Relaxed surfaces of Ir3CsO6 (P-31m)

Miller indices refer to the conventional cell with roughly a = 5.4 Å, c = 7.1 Å. A slab's termination, or an adsorbate's site, needn't be the most stable one. Unless it was free, the lattice is the bulk crystal's, which may come from another functional.

A (0001) slab (4 Cs, 12 Ir and 24 O atoms, net moment 0.2 μB), relaxed in r2SCAN:
40
Lattice="5.4266 0 0 0 9.3992 0 0 0 30.4212" pbc="T T F"
Cs 0.019 0 8.508
O 3.646 0 10.787
O 0.93 1.557 10.777
O 3.634 3.113 10.777
O 0.899 4.7 10.786
O 3.634 6.287 10.777
O 0.93 7.842 10.777
Ir 2.724 4.7 11.639
Ir 2.737 1.57 11.717
Ir 0.011 3.133 11.686
Ir 0.011 6.266 11.686
Ir 2.737 7.829 11.717
Ir 0.025 0 11.753
O 1.846 0 12.646
O 4.54 1.582 12.646
O 1.824 3.148 12.603
O 4.526 4.7 12.595
O 1.824 6.251 12.603
O 4.54 7.817 12.646
Cs 5.398 0 15.244
Cs 2.742 4.7 15.177
O 3.614 0 17.826
O 0.89 1.551 17.818
O 3.6 3.118 17.775
O 0.867 4.7 17.775
O 3.6 6.282 17.775
O 0.89 7.848 17.818
Ir 2.702 1.567 18.736
Ir 5.403 3.13 18.704
Ir 2.688 4.7 18.668
Ir 5.403 6.269 18.704
Ir 2.702 7.832 18.736
Ir 5.416 0 18.782
O 1.814 0 19.635
O 4.506 1.587 19.644
O 1.783 3.143 19.644
O 4.494 4.7 19.634
O 1.783 6.257 19.644
O 4.506 7.812 19.644
Cs 2.694 4.7 21.913

A (10-11) slab (6 Cs, 18 Ir and 36 O atoms, net moment 2.6 μB), relaxed in r2SCAN with the first 22 atoms held:
60
Lattice="5.4266 0 0 0 16.8967 0 0 0 28.0961" pbc="T T F"
Ir 0 5.834 12.095
Ir 2.713 14.282 12.095
O 1.813 6.6 12.608
O 4.526 15.048 12.608
O 0.906 4.195 12.887
O 3.62 12.644 12.887
Ir 2.713 4.963 13.397
Ir 0 13.411 13.397
O 4.52 5.726 13.912
O 1.807 14.175 13.912
Cs 2.713 0.303 14.048
Cs 0 8.751 14.048
O 3.62 3.327 14.184
O 0.906 11.776 14.184
Ir 0 4.091 14.699
Ir 2.713 12.54 14.699
O 1.807 4.859 15.209
O 4.52 13.307 15.209
O 0.901 2.454 15.488
O 3.614 10.903 15.488
Ir 2.713 3.22 16.001
Ir 0 11.668 16.001
O 1.384 0.542 8.646
O 5.31 9.496 8.836
O 1.044 15.01 9.038
Ir 5.107 16.693 9.107
O 3.864 6.894 9.237
O 3.762 0.976 9.513
Ir 2.631 16.184 9.452
Ir 5.344 7.974 9.663
Cs 2.481 11.315 9.755
Cs 1.75 3.283 9.903
O 0.912 6.149 10.281
O 3.588 14.473 10.285
O 1.735 8.441 10.421
Ir 2.709 6.878 10.835
Ir 0.009 15.075 10.804
O 1.806 15.905 11.31
O 4.561 7.542 11.469
O 3.603 5.168 11.564
O 0.94 13.443 11.598
O 4.486 4.059 16.498
O 1.823 12.334 16.532
O 0.866 9.96 16.627
O 3.621 1.597 16.786
Ir 5.417 2.428 17.292
Ir 2.717 10.625 17.262
O 3.691 9.061 17.675
O 1.838 3.029 17.811
O 4.514 11.354 17.815
Cs 3.677 14.219 18.193
Cs 2.946 6.188 18.341
Ir 0.082 9.528 18.433
Ir 2.796 1.318 18.644
O 1.665 16.526 18.583
O 1.563 10.608 18.859
Ir 0.32 0.809 18.989
O 4.383 2.493 19.058
O 0.117 8.007 19.26
O 4.043 0.064 19.45

A (2-1-12) slab (5 Cs, 15 Ir and 30 O atoms, net moment 5.7 μB), relaxed in r2SCAN:
50
Lattice="8.8734 0 0 0 9.3992 0 0 0 25.2743" pbc="T T F"
O 1.246 1.564 8.138
O 1.246 7.835 8.138
O 1.289 4.7 8.162
Ir 0.111 0 8.389
Ir 0.163 3.131 8.437
Cs 4.423 4.7 8.438
Ir 0.163 6.268 8.437
O 7.708 1.586 8.519
O 7.712 4.7 8.511
O 7.708 7.813 8.519
O 8.547 0 10.343
Cs 2.919 0 10.401
O 8.554 3.13 10.376
O 8.554 6.269 10.376
Ir 7.256 1.568 10.499
Ir 7.255 4.7 10.501
Ir 7.256 7.831 10.499
O 5.976 3.131 10.647
O 5.976 6.268 10.647
O 5.999 0 10.654
O 6.84 1.573 12.502
O 6.841 4.7 12.505
O 6.84 7.827 12.502
Ir 5.555 0 12.637
Ir 5.555 3.134 12.637
Cs 1.118 4.7 12.637
Ir 5.555 6.265 12.637
O 4.27 1.573 12.772
O 4.269 4.7 12.769
O 4.27 7.827 12.772
O 5.11 0 14.62
O 5.133 3.131 14.628
O 5.133 6.268 14.628
Ir 3.854 1.568 14.775
Ir 3.854 4.7 14.773
Ir 3.854 7.831 14.775
O 2.562 0 14.931
Cs 8.191 0 14.873
O 2.555 3.13 14.899
O 2.555 6.269 14.899
O 3.402 1.586 16.755
Ir 2.073 3.131 16.837
O 3.397 4.7 16.764
Cs 6.686 4.7 16.836
Ir 2.073 6.268 16.837
O 3.402 7.813 16.755
Ir 2.125 0 16.885
O 0.99 1.564 17.136
O 0.947 4.7 17.112
O 0.99 7.835 17.136

A (2-1-11) slab (5 Cs, 15 Ir and 30 O atoms, net moment 5.9 μB), relaxed in r2SCAN with the first 17 atoms held:
50
Lattice="8.8734 0 0 3.8953 7.9727 0 0 0 28.2822" pbc="T T F"
Cs 8.332 5.202 12.5
O 7.389 0.924 13.252
O 5.729 3.577 13.257
O 4.073 6.233 13.252
Ir 5.555 1.621 13.765
Ir 3.895 4.279 13.765
Ir 11.109 6.937 13.765
O 3.721 2.323 14.273
O 10.935 4.977 14.278
O 9.272 7.64 14.278
Cs 1.118 0.698 15.03
O 5.733 1.729 15.783
O 4.07 4.392 15.783
O 11.284 7.046 15.788
Ir 3.895 2.432 16.296
Ir 11.109 5.09 16.296
Ir 9.45 7.747 16.296
O 8.918 1.866 8.105
O 7.269 4.538 8.109
O 5.592 7.194 8.105
Ir 0.026 0.016 8.692
Ir 7.307 2.714 8.712
Ir 5.646 5.374 8.712
O 7.059 0.742 9.197
O 5.428 3.389 9.187
O 3.765 6.017 9.197
Cs 2.943 1.838 9.438
O 0.179 0.112 10.68
O 7.406 2.773 10.709
O 5.743 5.436 10.709
Ir 7.215 0.813 11.216
Ir 5.557 3.47 11.222
Ir 3.898 6.126 11.216
O 5.406 1.527 11.746
O 3.746 4.187 11.746
O 10.967 6.848 11.744
O 3.703 0.46 16.791
O 2.039 3.125 16.791
O 9.266 5.786 16.8
Cs 6.572 4.103 17.632
O 3.999 2.497 18.347
O 11.23 5.147 18.347
O 9.554 7.831 18.347
Ir 3.765 0.503 18.787
Ir 2.105 3.162 18.787
Ir 9.33 5.826 18.801
Cs 12.419 7.755 19.032
O 9.301 3.957 19.345
O 7.639 6.62 19.345
O 2.103 1.313 19.38

A (21-32) slab (7 Cs, 21 Ir and 42 O atoms, net moment 1 μB), relaxed in r2SCAN with the first 26 atoms held:
70
Lattice="8.8734 0 0 2.2359 12.7312 0 0 0 27.1687" pbc="T T F"
O 5.178 8.869 11.587
O 4.275 6.466 11.889
Ir 0 0 11.999
Cs 1.118 6.366 11.999
O 6.834 6.265 12.11
O 5.931 3.862 12.412
Ir 3.895 10.127 12.528
O 8.497 3.655 12.639
O 7.59 1.263 12.945
Ir 5.555 7.522 13.056
O 1.283 1.055 13.172
O 2.616 11.384 13.474
Ir 7.214 4.918 13.584
Cs 8.332 11.283 13.584
O 5.175 11.183 13.695
O 4.272 8.78 13.997
Ir 8.873 2.313 14.113
O 6.838 8.573 14.224
O 5.931 6.18 14.53
Ir 3.895 12.44 14.641
O 8.497 5.973 14.757
O 7.594 3.57 15.059
Cs 4.437 3.47 15.169
Ir 5.555 9.835 15.169
O 1.28 3.369 15.279
O 0.376 0.966 15.582
O 4.293 3.712 7.656
O 6.198 1.411 8.11
O 10.723 11.881 8.642
Ir 3.974 5.099 8.89
Cs 6.747 9.084 8.872
Ir 5.331 3.011 9.126
Cs 2.179 0.909 9.18
O 3.545 9.33 9.151
Ir 7.128 0.392 9.379
O 9.547 9.383 9.444
O 2.761 6.438 9.517
O 5.178 6.574 9.465
Ir 2.068 10.386 9.878
O 6.874 3.899 10.029
Ir 3.851 7.848 10.388
O 8.455 1.339 10.541
O 5.826 1.591 10.472
Ir 5.523 5.173 10.908
O 9.751 11.747 10.867
O 3.434 11.433 11.04
O 2.576 9.064 11.403
Ir 7.206 2.603 11.519
Ir 7.222 7.232 15.65
O 2.979 0.771 15.765
O 4.357 11.134 16.129
Ir 8.905 4.663 16.26
O 6.913 10.82 16.301
O 5.973 8.496 16.627
O 8.602 8.244 16.697
Ir 1.703 1.987 16.781
O 7.554 5.937 17.14
Ir 5.723 12.18 17.291
O 4.881 0.452 17.725
O 9.25 3.261 17.703
O 2.793 3.397 17.652
Ir 7.3 9.444 17.79
O 2.009 0.506 18.018
Ir 9.097 6.824 18.043
Cs 3.375 8.926 17.989
Cs 7.681 0.751 18.297
Ir 1.58 4.736 18.279
O 5.941 10.685 18.527
O 8.23 8.424 19.059
O 1.262 6.124 19.513

A (21-31) slab (6 Cs, 18 Ir and 36 O atoms, net moment 1 μB), relaxed in r2SCAN with the first 22 atoms held:
60
Lattice="8.8734 0 0 -0.5766 11.7175 0 0 0 26.5889" pbc="T T F"
O 5.354 7.096 11.511
O 7.921 7.377 11.634
Ir 1.659 0.082 11.856
O 3.695 4.504 12.079
O 6.261 4.785 12.202
Ir 8.297 9.204 12.43
O 2.039 1.911 12.658
Cs 7.755 2.048 12.717
O 4.598 2.185 12.777
Ir 6.637 6.61 13.004
O -0.2 11.029 13.233
O 2.366 11.31 13.356
Ir 4.978 4.015 13.579
O 7.014 8.437 13.801
O 0.707 8.718 13.924
Ir 3.319 1.42 14.153
O 5.358 5.845 14.38
Cs 2.201 5.981 14.44
O 7.917 6.118 14.499
Ir 1.083 10.543 14.727
O 3.695 3.244 14.955
O 6.261 3.526 15.078
O 2.303 2.492 7.599
O 0.369 11.569 8.258
Ir 3.073 3.593 8.888
Cs 0.622 6.132 8.878
O 8.08 8.648 8.986
O 5.274 8.528 9.121
Ir 1.679 1.521 9.171
O 3.509 5.399 9.399
O 6.474 6.002 9.59
Ir -0.479 10.498 9.553
O 4.718 3.381 9.972
Ir 6.625 7.901 10.073
O 0.355 0.653 10.432
O 2.961 0.779 10.487
Ir 5.03 5.266 10.662
O 7.054 9.735 10.924
O 0.704 9.973 11.061
Ir 3.307 2.663 11.241
Cs 3.959 9.913 11.259
Ir 8.317 7.949 15.346
O 2.03 0.654 15.515
O 4.534 0.861 15.647
Ir 6.601 5.323 15.921
O -0.207 9.845 16.098
O 2.383 9.959 16.141
Cs 5.579 10.048 16.214
Ir 5.027 2.675 16.506
O 6.969 7.193 16.67
Ir 3.195 0.12 17.044
O 5.22 4.536 17.031
O 8.181 5.127 17.117
O 6.407 1.903 17.313
Ir 1.085 9.047 17.394
O 3.565 1.966 17.606
Cs 0.476 2.46 17.73
Ir -0.204 6.913 17.653
O 1.811 10.745 18.349
O 0.554 8.034 18.95

A (3-1-22) slab (7 Cs, 21 Ir and 42 O atoms, net moment 3.7 μB), relaxed in r2SCAN with the first 27 atoms held:
70
Lattice="8.8734 0 0 -2.2359 12.7312 0 0 0 27.3599" pbc="T T F"
O 3.141 0.287 11.659
Ir 1.083 11.001 11.774
O 1.257 8.983 11.883
O 4.803 2.897 12.189
Ir 4.978 0.874 12.302
Cs 3.86 7.24 12.302
O 2.917 11.583 12.415
O 6.463 5.497 12.721
Ir 6.637 3.479 12.83
O 6.815 1.462 12.945
O -0.755 8.101 13.244
Ir -0.577 6.083 13.359
O -0.402 4.065 13.468
O 0.908 10.71 13.773
Cs 2.201 2.322 13.887
Ir 1.083 8.688 13.887
O 1.257 6.665 14
O 4.803 0.579 14.306
Ir 2.742 11.292 14.415
O 2.92 9.275 14.53
O 6.459 3.183 14.829
Ir 6.637 1.166 14.943
O 4.576 11.879 15.053
O -0.751 5.793 15.358
Ir -0.577 3.77 15.472
Cs -1.695 10.136 15.472
O 8.471 1.748 15.585
O 6.758 10.012 8.253
O 5.672 3.14 8.492
Ir 6.853 8.093 8.61
O 7.085 6.176 8.865
O -0.614 12.695 8.909
Cs 0.32 3.808 9.079
Ir -0.564 10.761 9.138
O -0.288 8.717 9.256
Ir 3.212 0.659 9.723
O 3.142 2.634 9.792
O 1.271 11.354 9.773
Cs 4.602 11.482 9.842
Ir 4.974 3.198 10.103
O 5.094 1.166 10.3
O 4.771 5.121 10.388
O 6.43 7.841 10.54
Ir 6.576 5.779 10.675
O 6.824 3.77 10.845
O -0.748 10.415 11.093
Ir -0.57 8.399 11.236
O -0.468 6.396 11.365
O 0.977 8.356 15.896
Ir 1.083 6.352 15.965
O 1.277 4.328 16.098
O 2.659 10.921 16.422
O 2.945 6.849 16.564
Ir 2.815 8.909 16.559
O 6.507 0.879 16.992
O 4.673 9.526 17.139
Ir 4.486 11.578 17.093
Ir 8.424 1.461 17.534
O 8.212 3.507 17.507
Cs 5.795 5.431 17.468
O 6.258 12.246 17.537
O 0.882 6.155 17.953
Ir 1.202 4.129 18.092
Cs 3.702 0.286 18.31
O 1.206 2.174 18.27
Ir 2.663 6.915 18.541
Ir 3.845 9.104 18.889
O 3.879 11.022 18.899
O 2.698 4.897 18.975
O 4.008 7.457 19.812

A (11-20) slab (4 Cs, 12 Ir and 24 O atoms, net moment 7.5 μB), relaxed in r2SCAN with the first 14 atoms held:
40
Lattice="7.0206 0 0 0 9.3992 0 0 0 26.3325" pbc="T T F"
Ir 0 1.567 11.81
Ir 0 4.7 11.81
Cs 3.51 4.7 11.81
Ir 0 7.833 11.81
O 6.099 0 12.71
O 6.099 3.13 12.716
O 6.099 6.269 12.716
O 0.921 1.57 13.617
O 0.921 4.7 13.622
O 0.921 7.829 13.617
Ir 0 0 14.523
Cs 3.51 0 14.523
Ir 0 3.133 14.523
Ir 0 6.266 14.523
O 0.824 1.572 8.192
O 0.809 4.7 8.187
O 0.824 7.828 8.192
Ir 0.121 0 9.071
Ir 0.132 3.139 9.075
Ir 0.132 6.26 9.075
Cs 3.582 0 9.217
O 6.134 1.572 9.962
O 6.141 4.7 9.959
O 6.134 7.827 9.962
O 0.92 0 10.915
O 0.93 3.125 10.913
O 0.93 6.274 10.913
O 6.09 1.574 15.42
O 6.1 4.7 15.417
O 6.09 7.825 15.42
O 0.879 0 16.373
O 0.886 3.127 16.37
O 0.886 6.272 16.37
Cs 3.439 4.7 17.115
Ir 6.889 1.56 17.258
Ir 6.899 4.7 17.262
Ir 6.889 7.839 17.258
O 6.212 0 18.145
O 6.196 3.128 18.141
O 6.196 6.271 18.141

A (21-30) slab (6 Cs, 18 Ir and 36 O atoms, net moment 0.1 μB), relaxed in r2SCAN with the first 26 atoms held:
60
Lattice="7.0206 0 0 0 14.3575 0 0 0 26.448" pbc="T T F"
O 0.921 11.626 11.149
Ir 0 2.051 11.152
O 6.099 6.84 11.153
O 6.099 3.758 11.746
O 0.921 8.543 11.743
Ir 0 13.332 11.744
O 6.099 0.683 12.332
O 0.921 5.47 12.339
Ir 0 10.255 12.336
Cs 3.51 10.255 12.336
O 0.921 2.396 12.926
Ir 0 7.179 12.928
O 6.099 11.968 12.929
Ir 0 4.102 13.52
O 6.099 8.885 13.522
O 0.921 13.67 13.519
Ir 0 1.026 14.112
Cs 3.51 1.026 14.112
O 6.099 5.811 14.109
O 0.921 10.598 14.116
O 6.099 2.738 14.705
O 0.921 7.523 14.702
Ir 0 12.306 14.704
O 0.921 4.44 15.295
Ir 0 9.23 15.296
O 6.099 14.013 15.299
O 0.12 1.323 7.425
O 0.404 12.752 8.111
Ir 6.776 2.687 8.677
Cs 3.286 13.3 8.705
O 5.561 7.991 8.796
Ir 6.842 0.207 8.959
O 6.037 4.413 9.003
O 0.871 9.661 9.001
Ir 0.01 11.382 9.383
O 0.922 6.631 9.577
Ir 6.907 8.255 9.884
O 0.992 3.434 10.031
O 5.983 13.073 10.042
Cs 3.574 5.606 10.064
Ir 0.032 5.17 10.53
O 0.968 0.294 10.597
O 6.084 10.01 10.576
O 0.937 1.271 15.872
Ir 6.989 6.111 15.918
O 6.052 10.987 15.851
Cs 3.447 5.675 16.384
O 6.028 7.847 16.417
O 1.038 12.565 16.406
Ir 0.113 3.026 16.564
O 6.098 4.65 16.871
Ir 7.011 14.257 17.065
O 6.15 1.62 17.447
O 0.984 6.868 17.445
Ir 0.178 11.074 17.489
O 1.46 3.29 17.652
Cs 3.734 12.338 17.743
Ir 0.245 8.594 17.771
O 6.616 12.887 18.337
O 6.901 9.958 19.023

A (30-31) slab (7 Cs, 21 Ir and 42 O atoms, net moment 2.5 μB), relaxed in r2SCAN with the first 24 atoms held:
70
Lattice="5.4266 0 0 2.7133 21.5797 0 0 0 26.885" pbc="T T F"
O 1.807 0.218 11.445
O 7.239 14.603 11.448
O 4.52 7.409 11.452
Cs 5.427 17.13 12.012
O 3.62 5.271 12.573
O 6.333 12.463 12.579
O 3.614 19.657 12.576
Ir 5.427 6.17 12.777
Ir 2.713 13.363 12.777
Ir 5.427 20.556 12.777
O 1.807 7.07 12.974
O 4.52 14.261 12.981
O 7.239 21.455 12.977
Cs 2.713 2.403 13.541
O 0.901 4.929 14.105
O 3.62 12.123 14.102
O 6.333 19.315 14.108
Ir 2.713 5.829 14.306
Ir 5.427 13.022 14.306
Ir 2.713 20.215 14.306
O 4.526 6.728 14.506
O 1.807 13.922 14.503
O 4.52 21.114 14.509
Cs 2.713 9.255 15.07
O 1.4 0.705 8.387
O 4.098 7.897 8.396
O 6.839 15.152 8.442
Cs 1.649 3.645 8.935
Ir 5.12 0.192 9.09
O 3.763 1.428 9.057
Ir 2.383 7.399 9.088
O 6.455 8.631 9.097
Cs 4.379 10.803 9.121
Ir 5.138 14.676 9.123
O 3.773 15.877 9.268
O 3.752 5.771 9.644
Ir 5.337 7.031 9.614
O 6.475 13.004 9.603
Ir 2.645 14.26 9.622
O 3.75 20.19 9.638
Ir 5.348 21.412 9.611
O 0.873 5.702 11.009
O 3.584 12.906 11.01
O 6.299 20.102 11.007
Ir 2.707 6.497 11.267
Ir 5.423 13.663 11.26
Ir 2.704 20.876 11.262
O 3.589 4.515 15.542
O 6.305 11.791 15.635
O 3.616 19.045 15.706
Ir 5.431 5.403 15.85
Ir 2.735 12.702 15.861
Ir 5.418 19.941 15.883
O 4.53 13.624 16
O 7.27 20.863 15.984
O 1.811 6.263 16.071
Cs 2.869 16.182 16.695
O 0.972 4.112 16.831
O 3.743 11.543 16.959
O 6.571 18.742 16.964
O 4.278 5.985 17.338
O 7.012 13.467 17.274
O 4.447 20.683 17.314
Ir 2.793 4.832 17.364
Ir 5.506 12.337 17.458
Ir 2.643 19.773 17.5
Cs 0.269 1.792 18.483
O 2.812 3.744 18.716
O 5.498 11.628 18.996
O 2.66 20.099 19.18

A (2-1-13) slab (6 Cs, 18 Ir and 36 O atoms, net moment 3.9 μB), relaxed in r2SCAN with the first 20 atoms held:
60
Lattice="9.3992 0 0 4.6996 10.7493 0 0 0 26.236" pbc="T T F"
O 4.7 7.887 11.734
O 7.829 7.883 11.738
O 10.969 7.883 11.738
Ir 6.266 9.171 11.844
Ir 9.399 9.171 11.844
Ir 12.532 9.171 11.844
O 7.829 10.459 11.949
O 10.969 10.459 11.949
O 4.7 10.454 11.953
Cs 9.399 2.769 12.73
O 3.13 5.828 13.51
O 6.269 5.828 13.51
O 9.399 5.832 13.506
Ir 4.7 7.116 13.616
Ir 7.833 7.116 13.616
Ir 10.966 7.116 13.616
O 6.269 8.404 13.721
O 9.399 8.4 13.725
O 12.529 8.404 13.721
Cs 4.7 0.714 14.502
O 3.112 1.363 8.235
O 6.288 1.363 8.235
O 9.399 1.392 8.241
Ir 4.7 2.63 8.365
Ir 1.567 2.674 8.428
Ir 7.832 2.674 8.428
O 3.136 3.794 8.351
O 6.263 3.794 8.351
O 9.399 3.835 8.399
Cs 9.399 6.895 9.126
O 6.273 9.996 10.006
O 9.399 9.979 9.971
O 12.525 9.996 10.006
Ir 3.133 0.502 10.071
Ir 6.266 0.502 10.071
Ir 9.399 0.488 10.059
O 1.563 1.798 10.216
O 4.7 1.812 10.186
O 7.836 1.798 10.216
Cs 4.7 4.995 10.877
O 4.7 3.739 15.292
O 7.819 3.723 15.255
O 10.979 3.723 15.255
Ir 3.134 5.035 15.395
Ir 6.265 5.035 15.395
Ir 9.399 5.014 15.371
O 4.7 6.308 15.483
O 7.837 6.309 15.491
O 10.962 6.309 15.491
Cs 4.7 9.767 15.893
O 3.143 1.738 17.146
O 6.256 1.738 17.146
O 9.399 1.716 17.129
Ir 1.575 2.869 17.064
Ir 4.7 2.915 17.121
Ir 7.824 2.869 17.064
O 9.399 4.18 17.248
O 3.114 4.197 17.254
O 6.286 4.197 17.254
Cs 9.399 6.957 18.013
